Relaxed structures: Pmmn RuB2(001) on C2/m AlNbO4(20-1)

4 cells of RuB2(001) on 2 of AlNbO4(20-1), with [2-10] along [010]; the film is strained by +4.5% and −0.2% in the plane and −0.7% along its normal. The learned potential PET-MAD placed the film on the substrate, for up to three pairs of terminations. DFT then relaxed up to 6 Å on each side of the interface, with the rest of the substrate held and the rest of the film rigid, and the same atoms of each slab alone.

The interface (16 Al, 48 B, 16 Nb, 64 O and 24 Ru atoms), relaxed in r2SCAN+rVV10:
168
Lattice="-7.5097 0 0 1.8774 -7.3836 0 0 0 48" pbc="T T F"
O -5.631 -2.272 7.267
O -1.877 -2.272 7.267
Nb -3.753 -2.345 7.986
Nb 0.002 -2.345 7.986
O -3.755 -3.888 8.882
O 0 -3.888 8.882
O -3.758 -1.013 9.148
O -0.003 -1.013 9.148
O -5.632 -5.715 9.815
O -1.877 -5.715 9.815
Al -3.755 -5.312 10.035
Al 0 -5.312 10.035
Al -5.631 -7.33 10.715
Al -1.876 -7.33 10.715
O -3.754 -7.007 10.915
O 0 -7.007 10.915
O -3.755 -4.444 11.623
O 0 -4.444 11.623
O -3.756 -1.551 11.668
O -0.001 -1.551 11.668
O -5.633 -6.41 12.506
O -1.878 -6.41 12.506
Nb -3.755 -2.963 12.764
Nb 0 -2.963 12.764
Nb -3.755 -6.312 13.055
Nb 0 -6.312 13.055
O -5.632 -2.881 13.325
O -1.877 -2.881 13.325
O -3.755 -4.827 14.182
O 0 -4.827 14.182
O -5.632 -0.344 14.153
O -1.877 -0.344 14.153
O -3.755 -2.322 14.855
O 0 -2.322 14.855
Al -5.632 -1.953 15.031
Al -1.877 -1.953 15.031
Al -3.755 -4.02 15.839
Al 0 -4.02 15.839
O -5.632 -3.651 16.015
O -1.877 -3.651 16.015
O -3.755 -5.629 16.717
O 0 -5.629 16.717
O -5.632 -1.147 16.688
O -1.877 -1.147 16.688
O -3.755 -3.093 17.546
O 0 -3.093 17.546
Nb -3.755 -7.042 17.821
Nb 0 -7.042 17.821
Nb -5.632 -2.976 18.098
Nb -1.877 -2.976 18.098
O -5.632 -6.924 18.373
O -1.877 -6.924 18.373
O -5.632 -4.388 19.202
O -1.877 -4.388 19.202
O -5.632 -1.487 19.231
O -1.877 -1.487 19.231
O -3.755 -6.366 19.904
O 0 -6.366 19.904
Al -5.632 -5.997 20.081
Al -1.877 -5.997 20.081
Al -5.632 -0.681 20.888
Al -1.877 -0.681 20.888
O -3.755 -0.312 21.064
O 0 -0.312 21.064
O -5.632 -5.191 21.738
O -1.877 -5.191 21.738
O -5.632 -2.29 21.767
O -1.877 -2.29 21.767
O -3.759 -7.126 22.594
O 0.004 -7.135 22.589
Nb -5.644 -3.699 22.867
Nb -1.868 -3.704 22.863
Nb -1.876 -7.035 23.133
Nb -5.634 -7.034 23.153
O -3.757 -3.623 23.402
O 0 -3.611 23.413
O -3.757 -1.091 24.191
O 0.005 -1.093 24.21
O -1.85 -5.555 24.282
O -5.665 -5.612 24.376
O -5.638 -3.015 24.968
O -1.874 -2.992 24.974
Al -3.767 -2.722 25.13
Al 0.012 -2.638 25.219
Al -5.636 -4.689 25.948
Al -1.875 -4.664 25.861
O -3.758 -4.335 26.064
O 0.005 -4.225 26.147
O -3.803 -1.738 26.661
O 0.028 -1.482 26.757
O -1.806 -6.068 26.965
O -5.673 -5.919 27.385
Nb -3.737 -0.311 27.707
Nb -0.004 -0.246 28.046
O -1.927 -0.523 28.425
O -5.582 -0.346 28.385
Ru -5.432 -5.07 30.148
Ru -3.098 -6.902 30.173
Ru -0.289 -3.247 30.172
Ru -2.619 -1.388 30.166
B -5.179 -7.128 30.842
B -0.542 -1.173 30.845
B -1.084 -6.669 30.915
B 0.012 -5.303 30.874
B -3.386 -4.88 30.912
B -2.342 -3.411 30.914
B -5.736 -2.988 30.863
B -4.634 -1.62 30.915
B -6.016 -5.815 31.997
B -4.881 -4.312 32.005
B -0.853 -3.99 32.017
B 0.296 -2.478 32.002
B -3.2 -2.138 32.047
B -2.065 -0.623 32.012
B -5.534 -0.283 32.016
B -2.524 -6.154 32.053
Ru -0.506 -5.996 32.892
Ru -2.866 -4.147 32.901
Ru -5.213 -2.301 32.887
Ru -0.045 -0.455 32.858
Ru -3.099 -6.911 34.079
Ru -5.448 -5.069 34.068
Ru -0.28 -3.227 34.07
Ru -2.628 -1.383 34.077
B -5.121 -7.093 34.925
B -1.076 -6.74 34.925
B 0.042 -5.248 34.925
B -3.423 -4.894 34.925
B -2.305 -3.402 34.925
B -5.769 -3.048 34.925
B -4.652 -1.556 34.925
B -0.607 -1.202 34.925
B -2.539 -6.168 36.018
B -6.002 -5.818 36.016
B -4.886 -4.323 36.018
B -0.839 -3.972 36.016
B 0.277 -2.477 36.018
B -3.186 -2.126 36.016
B -2.07 -0.631 36.018
B -5.533 -0.28 36.016
Ru -0.515 -5.993 36.874
Ru -2.862 -4.147 36.874
Ru -5.209 -2.301 36.874
Ru -0.046 -0.455 36.874
Ru -3.097 -6.916 38.038
Ru -5.444 -5.071 38.038
Ru -0.281 -3.224 38.038
Ru -2.628 -1.379 38.038
B -5.103 -7.074 38.93
B -1.094 -6.758 38.929
B 0.059 -5.228 38.93
B -3.44 -4.912 38.929
B -2.287 -3.382 38.93
B -5.787 -3.066 38.929
B -4.634 -1.536 38.93
B -0.624 -1.22 38.929
B -2.579 -6.226 40.062
B -5.962 -5.756 40.066
B -4.926 -4.38 40.062
B -0.799 -3.91 40.066
B 0.237 -2.534 40.062
B -3.146 -2.064 40.066
B -2.11 -0.688 40.062
B -5.493 -0.218 40.066
Ru -0.517 -5.993 40.73
Ru -2.864 -4.147 40.73
Ru -5.211 -2.301 40.73
Ru -0.048 -0.455 40.73

The strained slab of Pmmn RuB2(001) alone (48 B and 24 Ru atoms), relaxed in r2SCAN+rVV10:
72
Lattice="-7.5097 0 0 1.8774 -7.3836 0 0 0 24" pbc="T T F"
Ru -3.103 -6.916 6.722
Ru -5.45 -5.07 6.722
Ru -0.287 -3.224 6.722
Ru -2.634 -1.379 6.722
B -5.147 -7.127 7.418
B -1.06 -6.705 7.418
B 0.016 -5.281 7.418
B -3.406 -4.859 7.418
B -2.331 -3.436 7.418
B -5.753 -3.014 7.418
B -4.678 -1.59 7.418
B -0.59 -1.168 7.418
B -2.531 -6.156 8.552
B -6.023 -5.83 8.552
B -4.878 -4.311 8.552
B -0.86 -3.984 8.552
B 0.285 -2.465 8.552
B -3.207 -2.138 8.552
B -2.061 -0.619 8.552
B -5.553 -0.292 8.552
Ru -0.522 -5.993 9.409
Ru -2.869 -4.147 9.409
Ru -5.215 -2.302 9.409
Ru -0.052 -0.456 9.409
Ru -3.103 -6.916 10.6
Ru -5.45 -5.07 10.6
Ru -0.287 -3.224 10.6
Ru -2.634 -1.378 10.6
B -5.126 -7.093 11.454
B -1.081 -6.74 11.455
B 0.036 -5.248 11.454
B -3.428 -4.894 11.455
B -2.31 -3.402 11.454
B -5.775 -3.048 11.455
B -4.657 -1.556 11.454
B -0.612 -1.202 11.455
B -2.545 -6.168 12.547
B -6.008 -5.818 12.546
B -4.891 -4.323 12.547
B -0.845 -3.972 12.546
B 0.271 -2.477 12.547
B -3.191 -2.126 12.546
B -2.075 -0.631 12.547
B -5.538 -0.28 12.546
Ru -0.52 -5.993 13.403
Ru -2.867 -4.147 13.403
Ru -5.214 -2.301 13.403
Ru -0.051 -0.455 13.403
Ru -3.102 -6.916 14.567
Ru -5.449 -5.071 14.567
Ru -0.286 -3.224 14.567
Ru -2.633 -1.379 14.567
B -5.109 -7.074 15.459
B -1.099 -6.758 15.458
B 0.054 -5.228 15.459
B -3.446 -4.912 15.458
B -2.292 -3.382 15.459
B -5.792 -3.066 15.458
B -4.639 -1.536 15.459
B -0.629 -1.22 15.458
B -2.585 -6.226 16.592
B -5.967 -5.756 16.596
B -4.931 -4.38 16.592
B -0.804 -3.91 16.596
B 0.232 -2.534 16.592
B -3.151 -2.064 16.596
B -2.115 -0.688 16.592
B -5.498 -0.218 16.596
Ru -0.522 -5.993 17.259
Ru -2.869 -4.147 17.259
Ru -5.216 -2.301 17.259
Ru -0.053 -0.455 17.259
